Relaxed structures: amorphous Co74Zr15Ta11

A learned potential made each cell by melting and quenching, and DFT then relaxed it at 0 K.

A cell of the glass, with its volume free (Co73Ta11Zr15), relaxed in r2SCAN:
99
Lattice="10.9397 0 0 0 10.9397 0 0 0 10.9397" pbc="T T T"
Zr 4.416 10.313 0.115
Co 5.265 3.991 0.22
Zr 4.146 6.562 0.16
Co 0.66 1.905 0.299
Co 7.549 9.691 0.3
Co 1.24 7.493 0.439
Co 1.672 10.126 0.505
Zr 1.577 4.669 0.61
Co 9.611 8.127 0.624
Co 8.809 5.739 1.299
Co 6.444 5.604 1.423
Co 5.744 8.398 1.435
Co 8.552 0.971 1.477
Co 2.56 1.05 1.463
Co 3.148 8.449 1.627
Co 4.904 1.614 1.711
Co 6.894 2.936 1.653
Zr 9.88 3.473 1.888
Co 10.854 6.434 1.971
Co 2.299 6.455 2.449
Co 10.708 0.797 2.462
Zr 3.985 3.915 2.534
Ta 7.866 7.673 2.548
Co 9.123 9.841 2.5
Zr 0.653 9.047 2.626
Zr 6.654 10.664 2.632
Co 1.397 2.553 2.747
Zr 4.966 6.616 3.177
Co 8.235 2.075 3.433
Co 1.081 4.664 3.393
Zr 3.669 10.159 3.411
Ta 7.452 4.535 3.636
Co 3.427 1.65 3.665
Co 9.781 5.581 3.828
Co 1.365 0.589 4.197
Co 2.945 7.903 4.211
Ta 5.715 2.029 4.375
Co 0.845 6.908 4.416
Co 9.706 7.914 4.383
Co 5.574 8.648 4.427
Co 2.903 5.495 4.709
Co 7.691 9.295 4.749
Zr 10.381 2.695 4.849
Co 7.154 6.756 4.918
Ta 9.991 10.451 4.898
Co 5.298 4.457 4.979
Co 7.806 0.725 5.174
Ta 2.692 3.199 5.365
Co 1.324 9.231 5.394
Co 0.529 4.973 5.722
Co 4.716 6.681 5.782
Co 7.896 3.027 5.861
Co 8.992 5.64 5.947
Co 5.721 10.563 5.879
Co 3.862 8.94 6.101
Ta 3.293 0.523 6.217
Co 0.812 0.428 6.548
Co 2.4 6.924 6.452
Co 8.736 8.07 6.474
Co 5.055 2.639 6.598
Co 9.409 1.334 6.908
Ta 6.825 4.82 7.049
Co 8.096 10.197 6.997
Co 0.891 2.622 7.063
Co 4.159 4.916 7.171
Zr 10.873 7.253 7.242
Zr 6.303 8.068 7.213
Co 6.763 1.264 7.334
Co 1.851 4.834 7.58
Ta 9.923 4.199 7.745
Co 1.979 9.004 7.679
Co 10.396 10.044 7.814
Co 3.156 2.745 7.936
Co 8.327 6.358 8.317
Co 3.862 7.169 8.253
Co 4.188 9.72 8.265
Co 8.074 2.721 8.402
Co 4.639 1.002 8.494
Co 5.466 3.384 8.789
Co 6.432 10.291 8.774
Co 10.489 1.758 8.929
Co 8.613 0.344 9.036
Zr 1.829 0.337 9.085
Co 5.725 5.893 9.057
Co 1.675 6.509 9.202
Ta 8.684 8.66 9.178
Co 1.314 3.297 9.307
Co 3.465 4.685 9.434
Co 0.382 8.746 9.616
Co 5.657 8.372 9.797
Co 2.801 8.587 9.91
Co 10.169 6.407 10.033
Zr 7.717 4.52 10.201
Co 10.366 4.128 10.313
Zr 6.61 1.44 10.428
Ta 3.571 2.376 10.484
Co 9.046 2.212 10.639
Co 7.37 7.165 10.765
Ta 10.135 10.61 10.933

A cell of the glass, with its volume free (Co75Ta11Zr15), relaxed in r2SCAN:
101
Lattice="10.9999 0 0 0 10.9999 0 0 0 10.9999" pbc="T T T"
Co 4.515 6.187 0.242
Co 9.981 2.213 0.287
Co 6.211 10.169 0.387
Co 5.145 3.705 0.592
Co 9.025 7.283 0.621
Co 4.249 8.688 0.612
Co 1.25 1.484 0.65
Co 3.72 0.043 0.949
Co 10.353 0.003 1.102
Co 2.282 7.367 1.11
Co 3.35 2.383 1.21
Co 0.707 3.7 1.239
Co 6.509 7.657 1.276
Co 5.549 1.36 1.537
Co 8.376 9.498 1.523
Ta 8.086 0.89 2.015
Co 7.968 5.68 1.996
Ta 10.801 6.106 1.967
Zr 0.105 8.783 2.124
Co 5.687 5.288 2.192
Co 6.91 3.16 2.251
Ta 9.324 3.67 2.33
Zr 2.884 5 2.275
Co 1.484 0.037 2.41
Co 4.365 7.214 2.478
Co 2.924 9.227 2.459
Co 10.687 1.69 2.699
Co 1.797 2.58 2.948
Zr 5.84 9.641 2.866
Co 4.643 3.219 3.075
Ta 8.49 7.894 3.411
Co 1.856 7.179 3.566
Zr 3.601 0.771 3.747
Co 6.16 1.404 3.77
Co 0.619 4.92 3.81
Co 6.354 6.761 3.878
Ta 10.079 10.751 4.087
Co 8.491 2.035 4.224
Co 9.18 5.426 4.156
Ta 6.884 4.166 4.439
Co 1.518 9.522 4.367
Co 10.681 7.428 4.479
Co 7.66 10.615 4.525
Co 4.404 5.22 4.632
Co 1.269 0.925 4.747
Zr 3.933 8.086 4.809
Co 2.642 3.443 4.864
Zr 10.716 3.051 5.071
Co 4.812 2.69 5.416
Co 2.106 5.656 5.444
Co 5.3 10.56 5.375
Co 6.724 8.478 5.475
Co 6.847 1.585 5.926
Co 2.995 10.382 6.04
Co 10.779 5.814 6.186
Co 5.714 6.395 6.176
Ta 9.25 8.94 6.187
Co 0.304 10.291 6.321
Co 9.066 0.748 6.366
Co 2.694 1.75 6.492
Zr 8.17 5.985 6.466
Co 8.532 3.091 6.614
Zr 1.333 7.938 6.709
Co 1.261 3.865 6.889
Co 7.165 10.363 6.883
Co 6.248 3.787 6.985
Co 3.568 6.693 7.028
Zr 3.654 4.159 7.513
Ta 4.904 8.783 7.497
Zr 4.868 0.964 7.561
Zr 0.39 1.435 7.571
Co 10.147 4.24 7.837
Co 7.314 8.13 7.975
Co 2.405 10.352 8.235
Co 7.332 1.652 8.326
Co 5.622 5.944 8.44
Co 9.117 10.414 8.418
Co 1.1 5.535 8.527
Co 0.284 9.434 8.608
Co 7.831 4.312 8.685
Zr 9.729 7.252 8.729
Co 9.4 2.269 8.993
Co 6.552 10.357 9.051
Co 5.53 3.485 9.273
Zr 2.994 7.293 9.408
Zr 2.877 1.634 9.649
Co 0.821 3.234 9.715
Co 4.226 10.11 9.694
Co 10.956 0.522 9.885
Co 5.635 8.044 9.861
Co 5.541 1.216 10.242
Co 7.8 8.769 10.243
Co 3.284 4.216 10.252
Co 8.338 0.357 10.477
Zr 9.873 4.779 10.461
Ta 7.011 5.869 10.536
Co 0.471 7.506 10.592
Co 9.984 9.343 10.569
Ta 7.521 2.861 10.834
Ta 1.756 9.851 10.845
Co 1.552 5.455 10.886

A cell of the glass, with its volume free (Co73Ta11Zr15), relaxed in r2SCAN:
99
Lattice="10.9615 0 0 0 10.9615 0 0 0 10.9615" pbc="T T T"
Co 10.121 7.866 0.128
Co 6.122 9.275 0.056
Co 1.971 0.444 0.248
Co 0.216 4.423 0.233
Co 7.179 5.11 0.229
Ta 3.306 8.972 0.158
Ta 4.802 0.621 0.284
Co 0.174 2.083 0.434
Co 3.435 6.39 0.407
Co 9.039 3.448 0.486
Co 8.373 9.635 0.558
Co 10.425 10.637 0.727
Co 5.626 6.823 0.831
Co 4.7 3.87 1.038
Co 7.64 7.621 1.384
Co 2.898 2.255 1.495
Zr 1.086 6.634 1.526
Co 6.87 0.448 1.739
Ta 7.016 2.918 1.819
Ta 9.135 5.661 1.768
Co 1.06 9.451 1.783
Co 9.471 1.497 2.099
Co 2.582 4.549 2.074
Co 3.073 10.867 2.315
Co 0.892 0.942 2.392
Zr 5.17 9.307 2.423
Co 9.756 8.104 2.521
Co 6.565 5.278 2.564
Co 2.832 8.145 2.645
Ta 0.341 3.629 2.692
Co 4.279 6.329 2.673
Co 8.028 9.76 2.856
Ta 5.065 1.381 3.169
Co 8.872 3.608 3.309
Co 4.525 3.838 3.29
Co 10.208 10.386 3.286
Zr 7.048 7.52 3.833
Co 10.496 5.76 3.892
Co 0.648 8.032 3.964
Co 1.552 10.212 4.048
Zr 7.953 1.125 4.367
Co 10.636 1.639 4.424
Zr 2.502 2.186 4.412
Co 6.698 3.544 4.382
Zr 2.291 5.564 4.435
Co 8.21 5.514 4.73
Co 5.363 5.68 4.665
Co 3.732 10.792 4.681
Co 5.998 9.959 4.751
Co 9.468 7.691 5.068
Zr 3.606 8.24 5.104
Co 8.321 9.63 5.166
Co 0.825 3.911 5.542
Co 10.574 10.304 5.578
Co 5.37 1.181 5.666
Co 4.706 3.5 5.654
Zr 9.333 3.583 5.98
Co 10.595 6.038 6.213
Co 0.654 8.228 6.249
Co 2.086 10.369 6.338
Co 6.72 4.885 6.422
Co 6.992 2.482 6.615
Co 4.344 5.901 6.669
Co 6.93 10.642 6.782
Co 1.846 6.203 6.925
Zr 6.287 8.066 6.886
Co 4.451 10.236 6.868
Co 3.492 1.547 7.027
Zr 0.774 1.623 6.996
Ta 2.72 3.879 7.22
Co 8.588 6.26 7.284
Co 9.039 8.836 7.265
Zr 9.007 0.7 7.533
Co 0.368 9.884 7.89
Co 5.161 3.727 8.022
Zr 2.737 8.239 8.163
Ta 0.241 4.709 8.341
Co 6.078 5.974 8.313
Ta 5.791 1.228 8.428
Co 10.631 7.485 8.429
Zr 7.883 3.937 8.808
Co 3.344 5.815 8.835
Ta 2.87 0.086 8.921
Co 5.123 9.7 8.998
Co 7.416 10.057 9.076
Co 1.598 2.421 9.255
Co 10.136 2.711 9.27
Co 9.656 9.609 9.507
Co 0.131 0.525 9.595
Co 4.971 7.473 9.635
Co 3.908 2.428 9.72
Zr 7.825 7.405 9.68
Co 1.242 6.636 9.886
Co 5.129 4.933 10.067
Co 9.667 5.7 10.053
Co 0.986 9.163 10.187
Co 6.235 2.763 10.384
Zr 8.271 1.119 10.528
Ta 2.497 4.287 10.536

A cell of the glass, with its volume free (Co75Ta11Zr15), relaxed in r2SCAN:
101
Lattice="10.9968 0 0 0 10.9968 0 0 0 10.9968" pbc="T T T"
Zr 6.517 4.206 0.043
Co 3.02 9.832 0.011
Ta 9.439 3.186 0.128
Co 2.128 5.98 0.157
Co 0.443 1.683 0.503
Co 3.809 3.973 0.462
Ta 3.116 1.397 0.777
Co 7.473 1.52 0.829
Co 6.661 6.768 1.033
Co 5.422 10.993 1.094
Co 10.22 9.583 1.347
Co 7.71 10.02 1.337
Ta 10.973 5.452 1.371
Co 1.648 3.646 1.483
Co 4.074 7.437 1.47
Ta 1.548 8.154 1.563
Co 5.386 2.41 1.736
Co 8.243 5.08 1.978
Ta 9.117 7.592 2.108
Co 1.464 10.66 2.22
Co 3.738 9.82 2.291
Zr 9.777 0.794 2.381
Co 10.478 3.228 2.411
Co 5.488 5.016 2.497
Co 7.56 3.062 2.579
Ta 2.801 5.691 2.586
Ta 6.036 8.674 2.606
Co 3.521 3.263 2.841
Co 1.653 1.833 2.977
Co 4.067 0.932 3.224
Zr 6.782 0.526 3.406
Co 0.487 6.728 3.385
Co 7.138 6.711 3.422
Co 2.652 8.262 3.775
Co 8.238 9.247 3.813
Co 9.528 4.917 3.877
Co 5.522 2.831 4.049
Zr 10.93 9.32 3.995
Co 4.694 6.915 4.053
Co 9.017 2.558 4.21
Zr 0.989 4.05 4.54
Co 4.838 9.702 4.487
Co 0.203 1.304 4.629
Co 4.112 4.626 4.652
Co 9.043 6.962 4.736
Co 9.135 0.275 5.092
Co 3.215 2.418 5.121
Zr 7.02 4.799 5.059
Zr 2.515 10.776 5.068
Co 2.454 6.262 5.163
Co 5.12 0.876 5.515
Ta 6.462 8.027 5.542
Co 7.268 1.962 5.658
Co 0.156 6.548 5.674
Co 7.044 10.457 5.899
Co 3.728 8.234 6.027
Co 1.348 8.505 5.998
Co 9.749 2.9 6.243
Co 5.219 3.158 6.424
Co 4.711 6.027 6.436
Zr 9.457 8.696 6.527
Co 0.037 10.839 6.593
Co 3.086 4.282 6.826
Ta 9.483 5.344 6.95
Co 4.813 9.979 7.032
Zr 1.287 2.11 7.064
Co 7.294 6.54 7.213
Co 3.663 1.078 7.293
Co 0.925 4.876 7.436
Co 2.434 6.844 7.438
Co 7.411 3.362 7.485
Ta 8.769 0.8 7.57
Co 6.136 1.04 7.875
Co 0.235 7.209 7.925
Co 5.756 5.068 8.246
Co 4.826 7.557 8.232
Zr 1.939 9.679 8.221
Zr 7.097 9.277 8.276
Co 9.926 3.124 8.538
Co 10.092 9.715 8.719
Co 8.981 7.202 8.785
Zr 4.286 2.989 8.898
Co 10.977 1.088 9.029
Co 3.333 5.454 8.971
Co 8.16 4.798 9.082
Co 4.416 10.913 9.27
Co 2.283 0.992 9.477
Co 7.628 2.229 9.478
Co 10.501 5.33 9.51
Co 6.802 6.706 9.62
Zr 1.375 3.615 9.922
Co 2.922 7.762 9.87
Co 6.863 10.925 10.085
Zr 10.962 7.859 10.325
Ta 9.249 0.085 10.492
Co 5.482 1.717 10.53
Co 8.302 8.54 10.648
Co 4.685 6.071 10.681
Zr 5.42 8.776 10.666
Co 0.803 10.413 10.78
Co 8.772 6.075 10.954
